Relaxed crystal structures

HfZrSb (I4/mmm), relaxed in r2SCAN:
{"group": "I4/mmm", "cell": {"a": 4.136, "c": 15.624}, "sites": [["Hf", "4e", 0, 0, 0.1741], ["Zr", "4c", 0, 0.5, 0], ["Sb", "4e", 0, 0, 0.359]]}
